Relaxed structures from a DFT study of cleavage through a sheet of Se on Al sites in the (111) plane of Al (Fm-3m); 3.63 Se per nm² or 1 per 4 primitive cells of the plane, neutral cell, cut between atomic planes 2.30 Å apart

They can include metastable forms, forms that only their symmetry keeps from distorting, and reference structures, such as a clean host or a free molecule. Many lattices were held, and may come from another functional. Learned potentials proposed many of the starting structures, and made any amorphous part.

A slab (27 Al and 1 Se atoms), relaxed in r2SCAN with the first 4 atoms held:
28
Lattice="5.6401 0 0 2.82 4.8844 0 0 0 26.3" pbc="T T F"
Al 1.41 0.814 13.158
Al 4.23 0.814 13.158
Al 2.82 3.256 13.158
Al 5.64 3.256 13.158
Al 1.401 0.815 6.212
Al 4.22 0.816 6.204
Al 2.81 3.257 6.2
Al 5.631 3.258 6.204
Al 2.81 1.633 8.529
Al 5.631 1.631 8.531
Al 4.221 4.07 8.527
Al 7.042 4.068 8.525
Al 2.816 0.003 10.838
Al 5.637 0.005 10.839
Al 4.228 2.445 10.842
Al 7.048 2.447 10.835
Al 2.825 1.643 15.473
Al 5.628 1.624 15.456
Al 4.24 4.074 15.47
Al 7.057 4.078 15.489
Al 7.034 2.433 17.712
Al 4.22 2.414 17.812
Al 2.812 4.871 17.797
Al 5.6 4.881 17.775
Al 4.494 0.9 20.096
Al 2.61 3.107 20.062
Al 5.169 3.926 20.26
Se 6.347 2.115 21.391

A periodic cell of the crystal with a sheet of the guest (Al27Se), relaxed in r2SCAN with its height free:
{"group": "R-3m", "cell": {"a": 5.64, "c": 48.591}, "sites": [["Al", "6c", 0, 0, 0.1432], ["Al", "6c", 0, 0, 0.286], ["Al", "6c", 0, 0, 0.4289], ["Al", "9e", 0, 0.5, 0], ["Al", "18h", 0.0002, 0.5001, 0.1431], ["Al", "18h", 0.0012, 0.5006, 0.4291], ["Al", "18h", 0.0033, 0.5016, 0.2844], ["Se", "3a", 0, 0, 0]]}

A periodic cell of the crystal with a sheet of the guest (Al27Se), relaxed in r2SCAN with its height free:
{"group": "C2", "cell": {"a": 9.769, "b": 5.64, "c": 16.704, "beta": 101.24}, "sites": [["Al", "2a", 0, 0.9498, 0], ["Al", "4c", 0.0238, 0.281, 0.8466], ["Al", "4c", 0.0259, 0.7845, 0.8505], ["Al", "4c", 0.0654, 0.0295, 0.7103], ["Al", "4c", 0.0657, 0.533, 0.7096], ["Al", "4c", 0.1038, 0.7855, 0.5698], ["Al", "4c", 0.1045, 0.2848, 0.5701], ["Al", "4c", 0.1457, 0.0344, 0.4297], ["Al", "4c", 0.1457, 0.5344, 0.4299], ["Al", "4c", 0.1858, 0.2813, 0.2893], ["Al", "4c", 0.1859, 0.7824, 0.2891], ["Al", "4c", 0.2257, 0.0253, 0.1454], ["Al", "4c", 0.2272, 0.5329, 0.1483], ["Al", "4c", 0.2421, 0.7647, 0.9958], ["Se", "2a", 0, 0.3852, 0]]}
